Relaxed structures from a DFT study of a free-standing (011) film of 8 cation layers cut from polar orthorhombic (Pca21) ZrO2; polar axis c, with 3 × (O added as a peroxide) on each face per 38 Å² cell

They can include metastable forms, forms that only their symmetry keeps from distorting, and reference structures, such as a clean host or a free molecule. Many lattices were held, and may come from another functional. Learned potentials proposed many of the starting structures, and made any amorphous part.

A film (38 O and 16 Zr atoms), relaxed in r2SCAN+rVV10:
54
Lattice="5.2732 0 0 0 7.1749 0 0 0 29.1" pbc="T T F"
O 4.11 0.692 7.017
O 1.528 2.372 6.995
O 4.542 5.008 7.128
O 1.509 1.429 8.123
O 4.206 1.719 8.054
Zr 0.09 6.822 8.214
Zr 0.43 3.419 8.331
O 1.502 5.282 8.297
O 4.202 4.907 8.556
Zr 2.944 1.647 9.838
O 4.103 6.991 9.865
O 1.432 0.049 10.048
O 1.853 3.409 10.042
Zr 2.548 5.457 10.039
O 4.62 2.867 10.108
O 3.873 5.102 11.646
O 1.239 5.343 11.732
O 3.44 1.185 11.843
Zr 5.2 7.067 11.775
Zr 0.167 3.537 11.879
O 0.841 1.608 12.235
O 4.186 3.333 13.49
Zr 2.56 1.726 13.645
O 1.559 3.584 13.583
Zr 2.85 5.24 13.552
O 4.585 6.543 13.647
O 1.886 6.953 13.937
O 3.85 1.489 15.282
O 1.211 1.786 15.421
Zr 5.194 3.421 15.376
O 3.503 4.828 15.447
Zr 0.204 7.075 15.501
O 0.898 5.112 15.769
O 1.703 7.091 17.021
Zr 2.812 1.623 17.149
O 4.312 6.873 17.188
O 4.443 3.064 17.254
Zr 2.614 5.295 17.258
O 1.831 3.364 17.623
O 3.315 1.1 19.042
Zr 0.17 3.58 19.029
O 1.171 5.407 18.955
O 3.821 5.121 19.056
O 0.738 1.569 19.258
Zr 5.019 6.995 19.255
O 3.789 3.125 20.545
Zr 2.25 1.626 20.786
O 1.219 3.512 20.789
Zr 2.646 4.997 20.824
O 1.221 6.744 20.947
O 3.789 7.024 21.003
O 3.439 3.207 21.969
O 3.943 5.978 22.016
O 1.231 0.476 22.105
